Relaxed surfaces of SbEr2Rb3S6 (C2/m)

Miller indices refer to the conventional cell with roughly a = 7.0 Å, b = 12.1 Å, c = 8.0 Å, beta = 106.9°. A slab's termination, or an adsorbate's site, needn't be the most stable one. Unless it was free, the lattice is the bulk crystal's, which may come from another functional.

A (10-1) slab (8 Er, 12 Rb, 24 S and 4 Sb atoms), relaxed in r2SCAN:
48
Lattice="8.9419 0 0 0 12.1373 0 0 0 25.3558" pbc="T T F"
Rb 4.247 0 7.806
Rb 4.445 4.1 7.95
Rb 4.445 8.038 7.95
S 7.112 1.998 8.005
S 7.151 6.069 8.038
S 7.112 10.14 8.005
Sb 8.732 0 8.27
S 1.856 2.236 8.433
S 1.856 9.901 8.433
Er 8.852 4.047 8.52
S 1.795 6.069 8.547
Er 8.852 8.09 8.52
S 8.903 0 10.799
Er 1.879 2.039 11.087
Rb 6.209 1.974 11.107
S 8.857 3.945 11.09
S 8.857 8.192 11.09
Er 1.879 10.098 11.087
Rb 6.209 10.163 11.107
S 3.618 0 11.196
Sb 1.908 6.069 11.215
Rb 6.306 6.069 11.253
S 3.68 4.088 11.457
S 3.68 8.049 11.457
S 1.813 1.98 13.899
S 1.813 10.157 13.899
Sb 3.585 0 14.141
Rb 8.129 0 14.103
Rb 8.226 4.095 14.249
S 1.875 6.069 14.16
Rb 8.226 8.043 14.249
S 5.578 2.123 14.266
Er 3.614 4.03 14.269
Er 3.614 8.108 14.269
S 5.578 10.014 14.266
S 5.532 6.069 14.557
S 3.698 0 16.809
Er 5.583 2.022 16.835
Er 5.583 10.116 16.835
S 3.637 3.832 16.923
S 3.637 8.305 16.923
Sb 5.703 6.069 17.085
S 7.284 0 17.318
Rb 1.048 1.969 17.406
S 7.323 4.071 17.351
S 7.323 8.066 17.351
Rb 1.048 10.168 17.406
Rb 1.246 6.069 17.55

A (131) slab (8 Er, 12 Rb, 24 S and 4 Sb atoms), relaxed in r2SCAN:
48
Lattice="9.8143 0 0 4.8104 11.059 0 0 0 25.3604" pbc="T T F"
Rb 5.082 4.505 7.828
Rb 6.598 0.737 7.947
Rb 13.075 8.191 7.922
S 3.287 1.487 7.962
S 11.466 5.216 8.008
S 9.819 8.859 8.094
Sb 9.166 6.357 8.293
S 8.208 3.487 8.429
S 6.364 7.553 8.431
Er 10.73 2.627 8.502
Er 7.379 10.015 8.52
S 0.021 0.017 8.556
S 9.009 6.289 10.818
Rb 4.109 1.887 11.125
S 10.683 2.714 11.074
Er 8.102 3.645 11.088
Rb 2.485 5.575 11.111
Er 6.418 7.361 11.085
S 7.412 9.927 11.089
S 5.67 4.784 11.191
Sb 14.563 11.039 11.219
Rb 10.595 9.209 11.251
S 7.306 1.044 11.464
S 3.948 8.495 11.466
S 8.153 3.73 13.897
S 6.507 7.339 13.894
Sb 5.707 4.795 14.141
Rb 9.675 6.625 14.11
Rb 1.535 2.887 14.235
Rb 7.97 10.258 14.25
S 14.599 11.05 14.169
Er 7.357 1.13 14.273
S 4.776 2.06 14.287
S 3.043 5.906 14.271
Er 4.037 8.472 14.276
S 11.26 9.544 14.542
S 5.624 4.758 16.804
Er 3.076 5.819 16.84
S 7.251 1.287 16.932
Er 4.728 2.148 16.858
S 4.091 8.28 16.929
Sb 11.104 9.477 17.068
S 10.451 6.975 17.267
S 2.357 3.288 17.399
Rb 8.861 4.037 17.413
Rb 7.194 7.642 17.438
S 8.803 10.618 17.353
Rb 0.563 0.27 17.532

A (130) slab (12 Er, 18 Rb, 36 S and 6 Sb atoms), relaxed in r2SCAN:
72
Lattice="7.9739 0 0 -1.8147 23.4825 0 0 0 26.3305" pbc="T T F"
Rb 1.847 18.337 7.596
Rb 5.757 2.673 7.828
Rb -0.06 10.493 7.854
S 3.909 5.208 8.731
S 5.091 9.215 8.819
S -0.751 16.969 8.837
S 0.151 20.842 8.814
S 3.036 1.249 8.851
S 6.143 13.004 8.87
Sb -0.608 23.074 9.723
Sb 4.313 11.514 9.751
Er 2.216 3.548 9.93
Er 3.276 7.533 9.883
Er 5.349 15.417 9.9
Er 6.28 19.198 9.93
S 4.023 17.761 10.069
S -0.046 2.301 10.627
S 1.908 9.726 10.619
S 1.094 5.987 10.73
S 3.209 14.021 10.777
S 5.135 21.483 10.777
Rb 5.119 0.633 11.303
Rb 6.051 4.79 11.277
Rb 7.047 8.527 11.327
Rb 0.31 12.574 11.32
Rb 1.276 16.464 11.286
Rb 2.236 20.286 11.264
S 0.228 22.94 12.136
S 5.121 11.198 12.156
S 3.202 3.28 12.289
S 4.201 7.312 12.271
S 6.296 15.148 12.338
S -0.702 18.968 12.363
Er 1.001 1.879 13.124
Sb 2.007 5.735 13.059
Er 2.997 9.601 13.131
Er 4.189 13.613 13.199
Er 6.185 21.335 13.206
Sb 5.179 17.479 13.271
S -0.086 4.246 13.967
S 0.889 8.066 13.993
S 3.983 19.934 14.041
S 2.985 15.902 14.059
S 6.958 0.274 14.195
S 2.065 12.016 14.175
Rb 5.909 6.75 15.045
Rb 6.876 10.64 15.01
Rb 0.138 14.687 15.003
Rb 2.067 22.581 15.027
Rb 4.95 2.928 15.066
Rb 1.135 18.424 15.053
S 2.051 1.731 15.553
S 3.976 9.193 15.554
S 6.092 17.227 15.6
S 5.278 13.488 15.712
S -0.742 20.913 15.703
S 3.163 5.453 16.261
Er 0.906 4.016 16.4
Er 1.836 7.797 16.43
Er 3.91 15.681 16.448
Er 4.97 19.666 16.401
Sb 7.794 0.14 16.608
Sb 2.873 11.7 16.579
S 7.034 2.372 17.516
S -0.037 6.245 17.494
S 1.043 10.21 17.461
S 2.095 13.999 17.511
S 4.15 21.965 17.48
S 3.277 18.006 17.6
Rb -0.728 12.721 18.477
Rb 1.429 20.541 18.503
Rb 5.338 4.877 18.734

A (20-1) slab (12 Er, 18 Rb, 36 S and 6 Sb atoms), relaxed in r2SCAN:
72
Lattice="9.8143 0 0 4.6184 19.0775 0 0 0 26.2912" pbc="T T F"
Rb 10.994 16.341 7.718
Rb 6.239 9.997 7.84
Rb 1.423 3.701 7.873
S 0.777 0.671 8.781
S 8.106 3.83 8.832
S 5.595 6.942 8.809
S 3.157 10.143 8.788
S 10.338 13.376 8.778
S 7.959 16.469 8.796
Sb 5.822 4.542 9.708
Sb 8.053 14.093 9.69
Er 8.305 1.377 9.944
Er 3.277 7.752 9.94
Er 10.663 10.897 9.884
Er 5.615 17.333 9.892
S 10.508 8.276 10.543
S 12.788 17.775 10.484
S 8.07 11.185 10.649
S 5.78 1.715 10.721
S 2.97 5.173 10.697
S 5.316 14.797 10.678
Rb 4.82 11.598 11.232
Rb 2.571 1.947 11.276
Rb 9.65 5.227 11.316
Rb 7.333 8.144 11.289
Rb 12.017 14.661 11.272
Rb 9.587 17.779 11.29
S 6.432 5.068 12.142
S 8.749 14.599 12.097
S 9.104 1.996 12.327
S 4.088 8.361 12.319
S 11.397 11.532 12.284
S 6.381 17.921 12.297
Sb 11.289 8.882 13.146
Er 8.831 12.003 13.12
Er 6.241 15.296 13.123
Sb 13.598 18.421 13.146
Er 6.523 2.469 13.169
Er 3.934 5.761 13.171
S 11.181 6.233 14.007
S 8.676 9.404 13.973
S 13.474 15.769 13.964
S 11.001 18.921 13.994
S 6.332 12.696 14.149
S 4.015 3.166 14.194
Rb 10.561 3.104 15.019
Rb 5.431 9.621 15.003
Rb 3.114 12.538 14.976
Rb 10.193 15.817 15.016
Rb 7.796 19.063 15.002
Rb 7.944 6.167 15.059
S 7.448 2.968 15.614
S 4.694 6.58 15.642
S 9.794 12.591 15.594
S 6.984 16.049 15.57
S 12.07 9.489 15.748
S 14.409 19.067 15.807
Er 4.459 16.388 16.348
Er 7.149 0.432 16.399
Er 2.101 6.867 16.407
Er 9.488 10.012 16.351
Sb 4.712 3.672 16.601
Sb 6.942 13.223 16.583
S 4.805 1.296 17.496
S 2.426 4.389 17.513
S 9.607 7.622 17.503
S 7.169 10.822 17.482
S 4.659 13.935 17.46
S 11.987 17.094 17.51
Rb 11.341 14.064 18.418
Rb 6.525 7.768 18.451
Rb 1.77 1.424 18.573
